Relaxed structures: R-3m Sr3P2O8(01-12) on Ibam Ba2ZnSb2(110)

3 cells of Sr3P2O8(01-12) on 2 of Ba2ZnSb2(110), with [01-1-1] along [001]; the film is strained by −1.2% and −4.2% in the plane and +2.6% along its normal. The learned potential PET-MAD placed the film on the substrate, for up to three pairs of terminations. DFT then relaxed up to 6 Å on each side of the interface, with the rest of the substrate held and the rest of the film rigid, and the same atoms of each slab alone.

The interface (32 Ba, 120 O, 30 P, 32 Sb, 45 Sr and 16 Zn atoms), relaxed in r2SCAN+rVV10:
275
Lattice="6.9684 0 0 0 15.8998 0 0 0 60.48" pbc="T T F"
Ba 6.966 1.152 6.598
Ba 3.482 9.102 6.598
Sb 3.483 1.132 7.159
Sb 6.967 9.081 7.159
Ba 3.484 4.507 8.228
Ba 0 12.457 8.228
Sb 6.966 3.837 8.57
Sb 3.482 11.787 8.57
Zn 1.801 1.826 9.225
Zn 5.162 1.827 9.225
Zn 1.678 9.777 9.225
Zn 5.285 9.776 9.225
Sb 3.483 7.713 9.764
Sb 6.967 15.663 9.764
Ba -0.001 7.015 10.131
Ba 3.484 14.965 10.131
Sb 3.483 2.556 11.232
Sb 6.968 10.506 11.232
Ba 0 2.603 11.951
Ba 3.484 10.553 11.951
Ba 3.484 5.77 12.803
Ba 0 13.72 12.803
Sb 0 5.804 13.56
Sb 3.484 13.754 13.56
Ba 3.484 1.277 14.56
Ba 0 9.227 14.56
Sb 0 0.645 14.979
Sb 3.484 8.595 14.979
Zn 1.742 6.529 15.588
Zn 5.226 6.529 15.588
Zn 1.742 14.479 15.588
Zn 5.226 14.479 15.588
Sb 3.484 4.463 16.198
Sb 0 12.413 16.198
Ba 0 3.832 16.617
Ba 3.484 11.782 16.617
Sb 0 7.254 17.617
Sb 3.484 15.204 17.617
Ba 3.484 7.289 18.374
Ba 0 15.239 18.374
Ba 3.484 2.505 19.226
Ba 0 10.455 19.226
Sb 0 2.54 19.983
Sb 3.484 10.49 19.983
Ba 0 5.962 20.983
Ba 3.484 13.912 20.983
Sb 3.484 5.331 21.401
Sb 0 13.281 21.401
Zn 1.742 3.265 22.011
Zn 5.226 3.265 22.011
Zn 1.742 11.215 22.011
Zn 5.226 11.215 22.011
Sb 3.484 1.199 22.621
Sb 0 9.149 22.621
Ba 0 0.567 23.039
Ba 3.484 8.517 23.039
Sb 0 3.99 24.039
Sb 3.484 11.94 24.039
Ba 3.484 4.024 24.796
Ba 0 11.974 24.796
Ba 0 7.191 25.648
Ba 3.484 15.141 25.648
Sb 6.942 15.242 26.274
Sb 3.466 7.184 26.516
Ba 6.928 2.711 27.43
Ba 3.445 10.515 27.586
Sb 3.448 2.105 27.661
Sb 6.926 9.984 28.004
Zn 1.773 0.013 28.319
Zn 5.114 0.04 28.392
Zn 1.538 7.881 28.73
Zn 5.259 7.866 28.666
Ba 6.942 13.268 28.902
Sb 3.468 13.886 29.15
Sb 6.895 5.762 29.202
Ba 3.351 5.194 29.516
Sb 0.009 0.465 30.279
Sb 3.376 8.542 30.572
Ba 3.263 1.226 30.969
Ba 0.797 10.462 31.815
O 4.871 4.439 32.003
Sr 5.722 6.797 32.185
O 5.312 11.23 32.599
Sr 6.5 2.676 32.672
O 2.546 3.823 32.675
Sr 5.754 13.848 32.727
O 5.057 0.494 32.788
P 3.815 4.55 33.155
O 2.828 11.157 33.155
O 2.645 0.523 33.384
O 3.678 6.06 33.461
P 4.263 10.892 33.674
P 4.048 0.259 33.931
O 0.119 6.629 34.342
O 4.389 9.454 34.281
O 4.365 3.854 34.418
O 4.226 14.694 34.41
Sr 2.421 7.912 34.469
O 0.456 9.43 34.457
O 0.262 11.958 34.49
O 0.241 14.693 34.55
O 0.239 4.088 34.57
O 0.16 1.348 34.661
Sr 2.31 13.221 34.801
Sr 2.254 2.58 34.921
O 4.432 11.902 34.855
O 4.31 1.189 35.105
P 0.379 5.427 35.287
P 0.511 10.701 35.334
P 0.397 0.044 35.435
O 1.784 5.551 35.903
O 1.863 10.802 36.04
O 1.778 0.072 36.1
Sr 5.923 8.145 36.147
Sr 5.807 2.75 36.281
Sr 5.852 13.315 36.29
O 6.27 5.499 36.416
O 6.396 10.601 36.451
O 6.316 15.864 36.572
O 3.406 8.029 36.926
O 3.436 2.81 37.038
O 3.43 13.369 37.01
Sr 3.939 10.711 37.139
Sr 3.901 0.067 37.247
Sr 3.868 5.397 37.196
O 0.972 2.771 37.433
O 0.967 13.334 37.446
O 0.95 8.057 37.452
P 2.338 2.757 38.115
P 2.338 8.057 38.08
P 2.339 13.351 38.106
O 5.332 1.489 38.835
O 5.351 4.003 38.833
O 5.332 6.789 38.835
O 5.351 9.303 38.833
O 5.332 12.089 38.835
O 5.351 14.603 38.833
Sr 0.444 0.105 38.899
Sr 0.444 5.405 38.899
Sr 0.444 10.705 38.899
O 2.51 1.498 38.971
O 2.517 4.01 38.971
O 2.51 6.798 38.971
O 2.517 9.31 38.971
O 2.51 12.097 38.971
O 2.517 14.61 38.971
P 5.519 2.746 39.704
P 5.519 8.046 39.704
P 5.519 13.346 39.704
O 6.903 2.753 40.339
O 6.903 8.053 40.339
O 6.903 13.353 40.339
Sr 3.946 0.101 40.648
Sr 3.946 5.401 40.648
Sr 3.946 10.701 40.648
O 4.454 2.739 40.825
O 4.454 8.039 40.825
O 4.454 13.339 40.825
O 1.503 0.116 41.289
O 1.503 5.416 41.289
O 1.503 10.716 41.289
Sr 2.011 2.749 41.467
Sr 2.011 8.049 41.467
Sr 2.011 13.349 41.467
O 6.022 0.087 41.78
O 6.022 5.387 41.78
O 6.022 10.687 41.78
P 0.44 0.103 42.411
P 0.44 5.403 42.411
P 0.44 10.703 42.411
O 3.456 1.353 43.143
O 3.437 4.139 43.145
O 3.456 6.653 43.143
O 3.437 9.439 43.145
O 3.456 11.953 43.143
O 3.437 14.739 43.145
Sr 5.517 2.755 43.21
Sr 5.517 8.055 43.21
Sr 5.517 13.355 43.21
O 0.622 1.36 43.282
O 0.616 4.148 43.282
O 0.622 6.66 43.282
O 0.616 9.447 43.282
O 0.622 11.96 43.282
O 0.616 14.747 43.282
P 3.624 0.096 44.014
P 3.624 5.396 44.014
P 3.624 10.696 44.014
O 5.008 0.103 44.65
O 5.008 5.403 44.65
O 5.008 10.703 44.65
Sr 2.051 2.751 44.959
Sr 2.051 8.051 44.959
Sr 2.051 13.351 44.959
O 2.559 0.089 45.135
O 2.559 5.389 45.135
O 2.559 10.689 45.135
O 6.577 2.766 45.599
O 6.577 8.066 45.599
O 6.577 13.366 45.599
Sr 0.116 0.099 45.778
Sr 0.116 5.399 45.778
Sr 0.116 10.699 45.778
O 4.127 2.737 46.091
O 4.127 8.037 46.091
O 4.127 13.337 46.091
P 5.513 2.753 46.722
P 5.513 8.053 46.722
P 5.513 13.353 46.722
Sr 3.622 0.105 47.521
O 1.542 1.489 47.456
O 1.562 4.003 47.454
Sr 3.622 5.405 47.521
O 1.542 6.789 47.456
O 1.562 9.303 47.454
Sr 3.622 10.705 47.521
O 1.542 12.089 47.456
O 1.562 14.603 47.454
O 5.689 1.498 47.592
O 5.696 4.01 47.593
O 5.689 6.798 47.592
O 5.696 9.31 47.593
O 5.689 12.097 47.592
O 5.696 14.61 47.593
P 1.729 2.746 48.325
P 1.729 8.046 48.325
P 1.729 13.346 48.325
O 3.104 2.736 48.978
O 3.104 8.036 48.978
O 3.104 13.336 48.978
Sr 0.172 0.097 49.317
Sr 0.172 5.397 49.317
Sr 0.172 10.697 49.317
O 0.658 2.752 49.443
O 0.658 8.051 49.443
O 0.658 13.351 49.443
O 4.722 0.099 49.909
O 4.722 5.399 49.909
O 4.722 10.699 49.909
Sr 5.209 2.746 50.058
Sr 5.209 8.046 50.058
Sr 5.209 13.346 50.058
O 2.281 0.095 50.389
O 2.281 5.395 50.389
O 2.281 10.695 50.389
P 3.662 0.097 51.054
P 3.662 5.397 51.054
P 3.662 10.697 51.054
Sr 1.779 2.749 51.681
Sr 1.779 8.049 51.681
Sr 1.779 13.349 51.681
O 6.683 4.129 51.85
O 6.683 9.428 51.85
O 6.683 14.728 51.85
O 3.848 1.391 51.862
O 6.686 1.362 51.85
O 3.849 4.101 51.859
O 3.848 6.691 51.862
O 6.686 6.662 51.85
O 3.849 9.401 51.859
O 3.848 11.991 51.862
O 6.686 11.961 51.85
O 3.849 14.701 51.859
P 6.923 0.094 52.759
P 6.923 5.394 52.759
P 6.923 10.694 52.759
O 1.388 0.091 53.237
O 1.388 5.391 53.237
O 1.388 10.691 53.237
Sr 5.238 2.747 53.404
Sr 5.238 8.046 53.404
Sr 5.238 13.346 53.404
O 5.859 0.093 53.872
O 5.859 5.393 53.872
O 5.859 10.693 53.872

The strained slab of R-3m Sr3P2O8(01-12) alone (120 O, 30 P and 45 Sr atoms), relaxed in r2SCAN+rVV10:
195
Lattice="6.9684 0 0 0 15.8998 0 0 0 34.56" pbc="T T F"
O 5.143 5.133 6.615
O 5.143 10.434 6.615
O 5.144 15.727 6.613
Sr 5.733 2.648 7.07
Sr 5.733 7.947 7.071
Sr 5.733 13.245 7.07
O 2.678 4.786 7.192
O 2.678 10.085 7.192
O 2.679 15.38 7.189
P 4.054 5.17 7.699
P 4.054 10.469 7.699
P 4.054 15.767 7.696
O 4.106 1.281 8.374
O 4.109 6.581 8.382
O 4.108 11.881 8.382
O 0.182 1.367 8.611
O 0.183 6.667 8.612
O 0.183 11.966 8.612
O 0.138 4.08 8.663
O 0.138 9.379 8.663
O 0.138 14.679 8.663
Sr 2.24 2.843 8.839
O 4.401 4.105 8.814
Sr 2.24 8.143 8.84
O 4.401 9.405 8.814
Sr 2.239 13.444 8.839
O 4.4 14.706 8.815
P 0.356 0.081 9.44
P 0.357 5.381 9.441
P 0.357 10.681 9.441
O 1.751 0.058 10.08
O 1.751 5.357 10.082
O 1.751 10.656 10.082
Sr 5.815 2.74 10.464
Sr 5.814 8.04 10.464
Sr 5.814 13.34 10.463
O 6.281 0.14 10.598
O 6.282 5.439 10.598
O 6.281 10.738 10.598
O 3.39 2.701 11.066
O 3.39 8.002 11.066
O 3.39 13.302 11.066
Sr 3.856 0.063 11.18
Sr 3.857 5.364 11.18
Sr 3.857 10.664 11.18
O 0.943 2.732 11.533
O 0.943 8.032 11.534
O 0.943 13.332 11.534
P 2.319 2.716 12.187
P 2.319 8.016 12.187
P 2.319 13.316 12.187
O 5.314 1.452 12.913
O 5.333 3.966 12.911
O 5.314 6.752 12.913
O 5.333 9.266 12.911
O 5.314 12.052 12.913
O 5.333 14.566 12.911
Sr 0.426 0.068 12.978
O 2.493 1.46 13.05
O 2.499 3.973 13.05
Sr 0.426 5.368 12.978
O 2.493 6.761 13.05
O 2.499 9.273 13.05
Sr 0.426 10.668 12.978
O 2.493 12.06 13.05
O 2.499 14.573 13.05
P 5.501 2.709 13.782
P 5.501 8.009 13.782
P 5.501 13.309 13.782
O 6.885 2.716 14.418
O 6.885 8.016 14.418
O 6.885 13.316 14.418
Sr 3.928 0.064 14.727
Sr 3.928 5.364 14.727
Sr 3.928 10.664 14.727
O 4.436 2.702 14.903
O 4.436 8.002 14.903
O 4.436 13.302 14.903
O 1.485 0.079 15.367
O 1.485 5.379 15.367
O 1.485 10.678 15.367
Sr 1.993 2.712 15.546
Sr 1.993 8.012 15.546
Sr 1.993 13.312 15.546
O 6.004 0.05 15.858
O 6.004 5.35 15.858
O 6.004 10.65 15.858
P 0.422 0.067 16.49
P 0.422 5.366 16.49
P 0.422 10.666 16.49
O 3.438 1.316 17.222
O 3.419 4.102 17.224
O 3.438 6.616 17.222
O 3.419 9.402 17.224
O 3.438 11.916 17.222
O 3.419 14.702 17.224
Sr 5.499 2.718 17.288
Sr 5.499 8.018 17.288
Sr 5.499 13.318 17.288
O 0.604 1.323 17.361
O 0.598 4.111 17.36
O 0.604 6.623 17.361
O 0.598 9.41 17.36
O 0.604 11.923 17.361
O 0.598 14.71 17.36
P 3.606 0.059 18.093
P 3.606 5.359 18.093
P 3.606 10.659 18.093
O 4.99 0.066 18.729
O 4.99 5.366 18.729
O 4.99 10.666 18.729
Sr 2.034 2.714 19.037
Sr 2.034 8.014 19.037
Sr 2.034 13.314 19.037
O 2.541 0.052 19.214
O 2.541 5.352 19.214
O 2.541 10.652 19.214
O 6.559 2.729 19.678
O 6.559 8.028 19.678
O 6.559 13.329 19.678
Sr 0.098 0.062 19.857
Sr 0.098 5.362 19.857
Sr 0.098 10.662 19.857
O 4.109 2.7 20.169
O 4.109 8 20.169
O 4.109 13.3 20.169
P 5.495 2.716 20.801
P 5.495 8.016 20.801
P 5.495 13.316 20.801
O 1.524 1.452 21.535
O 1.544 3.966 21.533
O 1.524 6.752 21.535
O 1.544 9.266 21.533
O 1.524 12.052 21.535
O 1.544 14.566 21.533
Sr 3.604 0.068 21.599
Sr 3.604 5.368 21.599
Sr 3.604 10.668 21.599
O 5.671 1.46 21.671
O 5.678 3.973 21.671
O 5.671 6.761 21.671
O 5.678 9.273 21.671
O 5.671 12.06 21.671
O 5.678 14.573 21.671
P 1.711 2.709 22.404
P 1.711 8.009 22.404
P 1.711 13.309 22.404
O 3.086 2.699 23.056
O 3.086 7.999 23.056
O 3.086 13.299 23.056
Sr 0.153 0.06 23.396
Sr 0.153 5.36 23.396
Sr 0.153 10.66 23.396
O 0.64 2.715 23.521
O 0.64 8.014 23.521
O 0.64 13.314 23.521
O 4.704 0.062 23.987
O 4.704 5.362 23.987
O 4.704 10.662 23.987
Sr 5.191 2.709 24.137
Sr 5.191 8.009 24.137
Sr 5.191 13.309 24.137
O 2.263 0.058 24.467
O 2.263 5.358 24.467
O 2.263 10.658 24.467
P 3.644 0.06 25.133
P 3.644 5.359 25.133
P 3.644 10.659 25.133
Sr 1.761 2.712 25.76
Sr 1.761 8.012 25.76
Sr 1.761 13.312 25.76
O 6.668 1.325 25.929
O 3.83 1.354 25.941
O 3.831 4.064 25.938
O 6.665 4.092 25.928
O 6.668 6.625 25.929
O 3.83 6.654 25.941
O 3.831 9.364 25.938
O 6.665 9.391 25.928
O 6.668 11.924 25.929
O 3.83 11.954 25.941
O 3.831 14.664 25.938
O 6.665 14.691 25.928
P 6.905 0.057 26.838
P 6.905 5.357 26.838
P 6.905 10.657 26.838
O 1.37 0.054 27.315
O 1.37 5.354 27.315
O 1.37 10.654 27.315
Sr 5.22 2.71 27.483
Sr 5.22 8.009 27.483
Sr 5.22 13.309 27.483
O 5.841 0.056 27.95
O 5.841 5.356 27.95
O 5.841 10.656 27.95
